Relaxed surfaces of In2Hf4B6Ti3N2Pb (P3m1)

Miller indices refer to the conventional cell with roughly a = 3.1 Å, c = 27.8 Å. A slab's termination, or an adsorbate's site, needn't be the most stable one. Unless it was free, the lattice is the bulk crystal's, which may come from another functional.

A (0001) slab (6 B, 4 Hf, 2 In, 2 N, 1 Pb and 3 Ti atoms), relaxed in r2SCAN with the first 13 atoms held:
18
Lattice="3.1438 0 0 -1.5719 2.7226 0 0 0 39.6926" pbc="T T F"
B 1.572 0.908 11.703
B 0 1.815 11.691
Hf 0 0 13.438
B 1.572 0.908 15.185
B 0 1.815 15.184
Hf 0 0 16.932
B 1.572 0.908 18.665
B 0 1.815 18.672
Hf 0 0 20.343
In 1.572 0.908 22.867
Ti 0 0 25.247
N 0 1.815 26.249
Ti 1.572 0.908 27.475
In 1.572 0.908 7.485
Hf 0 0 10.025
N 0 0 28.698
Ti 0 1.815 29.693
Pb 1.572 0.908 32.268

A (01-13) slab (24 B, 16 Hf, 8 In, 8 N, 4 Pb and 12 Ti atoms), relaxed in r2SCAN with the first 31 atoms held:
72
Lattice="3.1438 0 0 -1.5719 29.0814 0 0 0 26.6321" pbc="T T F"
B 1.572 12.013 11.293
B 0 8.417 11.4
Ti 0 21.233 11.432
Hf 0 13.878 11.693
In 0 0.532 11.816
Hf 1.572 3.206 11.979
N 1.572 22.652 11.962
B 1.572 8.673 12.27
B 0 5.064 12.381
Ti 0 23.883 12.547
Hf 0 10.605 12.651
In 0 16.81 12.726
Pb 1.572 26.525 12.72
Ti 1.572 19.349 12.928
B 1.572 12.529 13.033
B 1.572 5.33 13.249
N 0 20.565 13.518
Hf 0 7.251 13.632
B 0 12.778 13.906
B 1.572 9.181 14.013
Ti 1.572 21.998 14.045
Hf 1.572 14.643 14.306
In 1.572 1.297 14.429
Hf 0 3.971 14.592
N 0 23.416 14.575
B 0 9.438 14.883
B 1.572 5.829 14.994
Ti 1.572 24.647 15.16
Hf 1.572 11.369 15.264
In 1.572 17.574 15.339
Pb 0 27.29 15.333
In 0 15.38 7.495
Ti 1.572 17.956 8.005
N 0 19.187 8.342
Hf 0 5.796 8.497
B 1.572 7.556 8.875
Ti 1.572 20.495 9.039
Hf 1.572 13.114 9.103
In 0 28.859 9.172
Hf 0 2.443 9.393
N 0 21.964 9.412
B 0 7.912 9.594
Pb 0 25.694 9.673
B 1.572 4.322 9.761
Ti 1.572 23.126 9.972
Hf 1.572 9.794 10.071
In 1.572 16.013 10.12
B 0 11.752 10.421
Ti 0 18.559 10.4
B 0 4.577 10.622
N 1.572 19.833 10.958
Hf 1.572 6.478 11.059
Ti 0 20.124 15.491
B 0 13.275 15.667
B 0 6.069 15.869
N 1.572 21.242 16.088
Hf 1.572 8.052 16.29
B 1.572 13.527 16.537
Ti 0 22.718 16.483
B 0 9.961 16.674
Hf 0 15.405 16.895
Hf 1.572 4.571 17.16
N 1.572 24.023 17.192
In 0 1.867 17.26
B 1.572 10.282 17.417
Ti 0 25.266 17.519
B 0 6.515 17.673
Hf 0 12.047 17.873
B 1.572 6.638 18.156
B 1.572 14.057 18.34
Pb 1.572 27.839 18.299
B 0 14.2 18.82

A (01-13) slab (24 B, 16 Hf, 8 In, 8 N, 4 Pb and 12 Ti atoms), relaxed in r2SCAN with the first 32 atoms held:
72
Lattice="3.1438 0 0 -1.5719 29.0814 0 0 0 27.6094" pbc="T T F"
Hf 0 13.878 11.693
In 0 0.532 11.816
Hf 1.572 3.206 11.979
N 1.572 22.652 11.962
B 1.572 8.673 12.27
B 0 5.064 12.381
Ti 0 23.883 12.547
Hf 0 10.605 12.651
In 0 16.81 12.726
Pb 1.572 26.525 12.72
Ti 1.572 19.349 12.928
B 1.572 12.529 13.033
B 1.572 5.33 13.249
N 0 20.565 13.518
Hf 0 7.251 13.632
B 0 12.778 13.906
B 1.572 9.181 14.013
Ti 1.572 21.998 14.045
Hf 1.572 14.643 14.306
In 1.572 1.297 14.429
Hf 0 3.971 14.592
N 0 23.416 14.575
B 0 9.438 14.883
B 1.572 5.829 14.994
Ti 1.572 24.647 15.16
Hf 1.572 11.369 15.264
In 1.572 17.574 15.339
Pb 0 27.29 15.333
Ti 0 20.114 15.541
B 0 13.294 15.646
B 0 6.095 15.862
N 1.572 21.33 16.131
In 0 15.37 7.505
Ti 1.572 17.958 8.024
N 0 19.191 8.361
Hf 1.572 13.088 9.081
Ti 1.572 20.49 9.065
In 0 28.868 9.202
Hf 0 2.494 9.338
N 0 21.956 9.441
Pb 0 25.687 9.677
B 1.572 4.185 9.837
Ti 1.572 23.117 9.982
Hf 1.572 9.865 10.128
In 1.572 16.006 10.125
B 0 11.75 10.417
Ti 0 18.558 10.416
B 0 4.587 10.554
Hf 1.572 6.461 11.05
N 1.572 19.839 10.976
B 1.572 12.008 11.28
B 0 8.429 11.394
Ti 0 21.239 11.506
Hf 1.572 8.006 16.197
B 1.572 13.562 16.517
Ti 0 22.749 16.496
B 0 9.908 16.65
Hf 0 15.436 16.863
Hf 1.572 4.726 17.183
N 1.572 24.085 17.208
In 0 1.987 17.325
B 1.572 10.147 17.522
Ti 0 25.32 17.521
B 0 6.535 17.658
Hf 0 12.105 17.906
B 1.572 14.135 18.304
Pb 1.572 27.932 18.266
B 1.572 6.886 18.353
Hf 0 8.638 18.821
B 0 14.25 18.803
B 1.572 10.602 19.352
B 0 10.756 19.838

A (01-18) slab (30 B, 20 Hf, 10 In, 10 N, 5 Pb and 15 Ti atoms), relaxed in r2SCAN with the first 33 atoms held:
90
Lattice="3.1438 0 0 0 35.4036 0 0 0 25.8984" pbc="T T F"
In 1.572 11.575 11.091
Hf 0 30.709 11.124
Hf 0 4.105 11.165
Hf 1.572 8.468 11.213
Hf 1.572 35.078 11.168
B 1.572 2.169 11.524
B 0 6.587 11.529
B 0 33.152 11.52
Pb 0 23.952 11.793
In 1.572 28.164 11.959
Ti 1.572 15.685 12.488
Ti 1.572 18.558 12.548
N 0 20.072 12.518
N 0 17.033 12.588
Ti 1.572 21.432 12.608
B 1.572 3.284 12.956
B 0 7.709 12.956
B 0 34.259 12.958
In 0 13.25 13.238
Hf 0 1.35 13.315
Hf 1.572 5.78 13.311
Hf 1.572 32.384 13.271
Hf 0 10.143 13.359
B 0 3.844 13.67
B 1.572 8.262 13.676
B 1.572 34.827 13.667
Pb 1.572 25.627 13.939
In 0 29.839 14.106
Ti 0 17.36 14.635
N 1.572 18.708 14.734
Ti 0 20.233 14.695
N 1.572 21.747 14.664
Ti 0 23.107 14.754
Pb 0 20.312 7.172
N 0 13.819 8.291
N 0 16.779 8.302
Ti 1.572 12.55 8.42
Ti 1.572 18.046 8.418
Ti 1.572 15.283 8.472
B 0 4.251 8.765
In 0 9.963 8.76
B 0 30.828 8.782
B 1.572 35.236 8.763
Hf 1.572 29.106 8.901
Hf 1.572 2.411 9.034
Hf 0 33.427 9.007
Hf 0 6.725 9.121
B 0 0.455 9.297
B 1.572 4.869 9.277
Pb 1.572 22.24 9.339
B 1.572 31.469 9.312
In 0 26.558 9.783
Ti 0 14.031 10.429
N 1.572 18.422 10.398
N 1.572 15.41 10.495
Ti 0 16.903 10.486
Ti 0 19.782 10.476
B 0 1.605 10.794
B 1.572 6.01 10.823
B 1.572 32.587 10.79
B 1.572 0.574 15.12
B 0 4.968 15.123
B 1.572 9.396 15.134
Hf 1.572 3.052 15.42
Hf 0 7.462 15.426
Hf 0 34.129 15.404
Hf 1.572 11.853 15.501
In 1.572 14.934 15.494
B 0 1.158 15.813
B 1.572 5.541 15.832
B 0 9.958 15.848
In 1.572 31.666 16.341
Pb 0 27.216 16.497
Ti 1.572 19.011 16.737
Ti 1.572 21.794 16.69
Ti 1.572 24.54 16.737
N 0 20.279 16.869
N 0 23.263 16.874
B 0 2.303 17.323
B 1.572 6.693 17.325
B 0 11.084 17.303
Hf 1.572 0.449 17.557
Hf 0 4.742 17.588
Hf 1.572 9.124 17.613
In 0 16.58 17.686
B 1.572 2.922 17.834
Hf 0 13.406 17.788
B 0 7.31 17.85
B 1.572 11.692 17.866
In 0 33.382 18.506

A (01-12) slab (24 B, 16 Hf, 8 In, 8 N, 4 Pb and 12 Ti atoms), relaxed in r2SCAN with the first 31 atoms held:
72
Lattice="3.1438 0 0 0 28.437 0 0 0 27.8266" pbc="T T F"
B 1.572 8.435 11.643
Ti 0 21.019 11.962
Hf 0 10.324 12.199
B 1.572 5.017 12.31
N 1.572 22.383 12.621
B 1.572 12.205 12.757
In 0 16.496 12.844
Hf 0 6.894 12.868
In 1.572 0.892 13.115
Ti 1.572 19.006 13.279
Ti 0 23.555 13.316
B 1.572 8.781 13.425
Hf 0 3.539 13.523
B 0 12.372 13.649
Pb 1.572 26.17 13.731
N 0 20.163 13.978
B 1.572 5.353 14.094
Hf 1.572 14.192 14.218
B 0 8.956 14.315
Ti 1.572 21.54 14.634
Hf 1.572 10.845 14.871
B 0 5.538 14.982
N 0 22.904 15.293
B 0 12.726 15.429
Hf 1.572 7.415 15.541
In 1.572 17.017 15.517
In 0 1.413 15.787
Ti 0 19.527 15.952
Ti 1.572 24.076 15.989
B 0 9.302 16.097
Hf 1.572 4.061 16.195
In 0 15.527 7.499
Ti 1.572 18.057 8.254
N 0 19.257 8.698
Hf 1.572 13.112 8.858
Ti 1.572 20.495 9.508
Hf 1.572 9.784 9.609
N 0 21.931 10.015
B 0 11.629 10.066
In 1.572 15.925 10.173
Hf 1.572 6.398 10.282
In 0 0.388 10.429
Ti 0 18.448 10.691
Ti 1.572 23.033 10.683
Pb 0 25.626 10.664
B 0 8.254 10.751
Hf 1.572 3.014 10.877
B 1.572 11.823 10.95
B 0 4.853 11.413
N 1.572 19.667 11.362
Hf 0 13.634 11.501
B 1.572 12.925 16.314
N 1.572 20.596 16.618
Pb 0 26.787 16.628
B 0 5.849 16.779
Hf 0 14.765 16.819
B 1.572 9.465 16.997
Ti 0 22.03 17.131
Hf 0 11.385 17.548
B 1.572 5.994 17.667
N 1.572 23.258 17.961
B 1.572 13.35 18.143
Hf 0 7.88 18.238
Ti 0 24.448 18.42
In 1.572 1.689 18.654
B 0 13.421 18.652
Hf 0 4.397 18.811
B 1.572 9.816 18.842
B 0 9.922 19.361
B 1.572 6.256 19.507
Pb 1.572 26.907 19.61
B 0 6.355 20.003

A (01-19) slab (30 B, 20 Hf, 10 In, 10 N, 5 Pb and 15 Ti atoms), relaxed in r2SCAN with the first 40 atoms held:
90
Lattice="3.1438 0 0 -1.5719 37.1407 0 0 0 27.1988" pbc="T T F"
In 1.572 27.579 11.515
B 1.572 5.419 11.646
In 1.572 10.967 11.607
Pb 0 23.364 11.592
B 0 1.002 11.902
Hf 1.572 7.873 11.908
Hf 0 3.514 12.112
B 0 33.722 12.16
B 0 6.013 12.333
Hf 0 36.232 12.371
N 0 19.533 12.54
B 1.572 1.602 12.583
Ti 1.572 20.896 12.551
Hf 1.572 31.867 12.58
Ti 1.572 18.023 12.658
Ti 1.572 15.151 12.764
N 0 16.502 12.786
B 1.572 34.329 12.834
Pb 1.572 25.16 13.638
In 0 29.375 13.561
B 0 7.216 13.692
In 0 12.763 13.653
B 1.572 2.798 13.948
Hf 0 9.669 13.954
Hf 1.572 5.31 14.158
B 1.572 35.518 14.206
Hf 0 0.887 14.417
B 1.572 7.809 14.379
B 0 3.398 14.629
N 1.572 21.329 14.586
Ti 0 22.692 14.597
Hf 0 33.664 14.626
Ti 0 19.819 14.704
Ti 0 16.947 14.81
N 1.572 18.298 14.832
B 0 36.125 14.88
In 1.572 31.171 15.607
B 1.572 9.012 15.738
In 1.572 14.559 15.699
Pb 0 26.956 15.684
Pb 0 19.485 7.21
N 0 16.005 8.518
Ti 1.572 17.274 8.569
N 0 13.047 8.682
Ti 1.572 14.519 8.777
Ti 1.572 11.786 8.883
Pb 1.572 21.535 9.256
In 0 9.223 9.37
B 0 3.523 9.709
Hf 0 6.014 9.913
B 0 36.25 9.964
Hf 1.572 1.7 10.088
B 1.572 4.172 10.182
B 1.572 31.836 10.231
Hf 1.572 34.452 10.32
N 1.572 17.766 10.521
Ti 0 19.13 10.524
Hf 0 30.112 10.483
B 1.572 36.903 10.457
Ti 0 16.253 10.694
B 0 32.513 10.717
Ti 0 13.382 10.803
N 1.572 14.762 10.787
B 0 4.602 16.014
Hf 1.572 11.49 15.974
Hf 0 7.107 16.168
B 1.572 0.214 16.267
Hf 1.572 2.706 16.422
B 0 9.62 16.435
Ti 1.572 24.265 16.467
Ti 1.572 21.511 16.61
B 1.572 5.214 16.688
N 0 23.006 16.71
Hf 1.572 35.516 16.655
Ti 1.572 18.733 16.81
B 0 0.833 16.926
N 0 20.007 16.875
In 0 33.109 17.741
B 0 10.836 17.819
In 0 16.327 17.856
B 1.572 6.453 18.109
Hf 0 13.191 18.137
Hf 1.572 8.899 18.245
B 1.572 11.483 18.341
B 0 2.067 18.372
Hf 0 4.52 18.488
B 0 7.103 18.597
Hf 1.572 0.23 18.704
B 1.572 2.718 18.839
In 1.572 34.954 19.803

A (01-11) slab (24 B, 16 Hf, 8 In, 8 N, 4 Pb and 12 Ti atoms), relaxed in r2SCAN with the first 44 atoms held:
72
Lattice="3.1438 0 0 -1.5719 28.0433 0 0 0 29.6326" pbc="T T F"
In 1.572 0.464 11.702
Hf 0 9.94 11.689
N 1.572 19.3 11.688
Hf 0 6.462 12.028
Pb 0 25.304 12.014
Hf 0 3.06 12.36
B 1.572 11.759 12.423
Ti 0 20.609 12.472
B 1.572 8.288 12.762
In 0 16.022 12.919
B 1.572 4.811 13.101
B 0 11.841 13.327
N 1.572 21.904 13.258
Ti 1.572 18.48 13.592
B 0 8.377 13.665
B 0 4.911 14.003
Hf 1.572 13.599 14.068
Ti 0 23.005 14.062
In 0 0.728 14.411
Hf 1.572 10.204 14.399
N 0 19.565 14.398
Hf 1.572 6.726 14.738
Pb 1.572 25.569 14.724
Hf 1.572 3.325 15.07
B 0 12.024 15.133
Ti 1.572 20.874 15.182
B 0 8.552 15.472
In 1.572 16.287 15.629
B 0 5.076 15.811
B 1.572 12.105 16.037
N 0 22.168 15.967
Ti 0 18.744 16.301
B 1.572 8.642 16.375
B 1.572 5.175 16.713
Hf 0 13.863 16.777
Ti 1.572 23.269 16.772
In 1.572 0.993 17.121
Hf 0 10.469 17.109
N 1.572 19.829 17.107
Hf 0 6.99 17.448
Pb 0 25.833 17.434
Hf 0 3.589 17.78
B 1.572 12.288 17.843
Ti 0 21.138 17.892
In 0 15.564 7.501
Ti 1.572 18.008 8.475
Hf 1.572 12.976 8.633
N 0 19.161 9.042
B 0 11.644 9.737
Ti 1.572 20.323 9.96
In 1.572 15.69 10.195
B 1.572 11.534 10.567
N 0 21.714 10.617
Ti 0 18.148 10.938
Hf 0 13.344 11.382
Ti 1.572 22.729 11.407
B 1.572 8.849 18.202
B 1.572 5.332 18.538
B 0 12.292 18.664
N 1.572 22.339 18.736
B 0 8.946 19.104
Ti 0 23.52 19.239
B 0 5.396 19.435
Hf 1.572 10.836 19.755
In 0 1.044 20.022
Hf 1.572 7.261 20.187
Hf 1.572 3.719 20.436
Pb 1.572 25.895 20.488
B 0 9.193 20.974
B 0 5.506 21.294
B 1.572 9.231 21.478
B 1.572 5.563 21.796

A (0 1 -1 10) slab (36 B, 24 Hf, 12 In, 12 N, 6 Pb and 18 Ti atoms), relaxed in r2SCAN with the first 62 atoms held:
108
Lattice="3.1438 0 0 0 38.9907 0 0 0 30.2932" pbc="T T F"
Hf 1.572 31.306 11.938
In 1.572 10.383 12.063
B 1.572 33.778 12.063
B 1.572 4.845 12.394
Hf 1.572 7.309 12.526
N 0 18.986 12.546
Ti 1.572 20.348 12.485
Ti 1.572 17.484 12.743
B 0 0.447 12.88
N 0 15.973 12.95
Hf 0 2.967 12.959
B 0 5.474 13.048
Ti 1.572 14.622 12.999
In 0 28.868 13.049
Pb 1.572 24.663 13.347
B 1.572 35.037 13.37
Hf 1.572 37.555 13.45
B 1.572 1.082 13.529
Hf 0 33.207 13.887
In 0 12.284 14.012
B 0 35.679 14.012
B 0 6.747 14.343
Ti 0 22.249 14.434
Hf 0 9.21 14.475
N 1.572 20.887 14.495
Ti 0 19.386 14.692
B 1.572 2.349 14.829
Hf 1.572 4.868 14.908
Ti 0 16.523 14.948
N 1.572 17.874 14.899
B 1.572 7.376 14.997
In 1.572 30.769 14.997
Pb 0 26.565 15.296
B 0 36.938 15.319
Hf 0 0.465 15.399
B 0 2.983 15.478
Hf 1.572 35.108 15.836
In 1.572 14.185 15.961
B 1.572 37.58 15.961
B 1.572 8.648 16.292
Hf 1.572 11.111 16.424
N 0 22.788 16.444
Ti 1.572 24.15 16.383
Ti 1.572 21.287 16.641
B 0 4.25 16.778
N 0 19.775 16.848
Hf 0 6.769 16.856
B 0 9.277 16.946
Ti 1.572 18.424 16.897
In 0 32.67 16.946
Pb 1.572 28.466 17.245
Hf 1.572 2.366 17.348
B 1.572 38.839 17.268
B 1.572 4.885 17.427
Hf 0 37.009 17.785
B 0 0.49 17.91
In 0 16.086 17.91
B 0 10.549 18.24
Ti 0 26.051 18.332
Hf 0 13.012 18.373
N 1.572 24.689 18.393
Ti 0 23.188 18.59
Pb 0 18.595 7.176
N 0 15.236 8.719
Ti 1.572 16.506 8.695
N 0 12.295 9.039
Ti 1.572 13.769 9.054
Pb 1.572 20.747 9.123
Ti 1.572 11.045 9.303
In 0 8.515 9.918
B 0 2.848 10.555
Hf 0 5.355 10.636
N 1.572 17.101 10.621
Ti 0 18.461 10.554
Ti 0 15.605 10.876
Hf 1.572 1.051 11.036
B 1.572 3.523 10.984
N 1.572 14.121 11.047
B 1.572 37.441 11.043
Ti 0 12.748 11.137
Pb 0 22.724 11.246
Hf 0 35.662 11.497
B 0 38.119 11.498
B 0 33.044 11.575
B 1.572 6.158 18.744
Hf 1.572 8.668 18.772
Ti 0 20.363 18.807
N 1.572 21.656 18.847
B 1.572 11.182 18.915
In 1.572 34.609 18.986
B 0 1.792 19.223
Hf 0 4.29 19.257
B 0 6.802 19.391
Hf 1.572 38.977 19.719
B 1.572 2.441 19.858
In 1.572 17.995 19.974
B 1.572 12.474 20.247
Hf 1.572 14.849 20.417
B 0 13.151 20.729
B 0 8.113 20.752
Hf 0 10.56 20.755
In 0 36.68 20.978
B 1.572 3.747 21.245
Hf 1.572 6.203 21.219
B 1.572 8.782 21.204
Hf 0 1.927 21.657
B 0 4.424 21.674
In 1.572 38.585 22.926
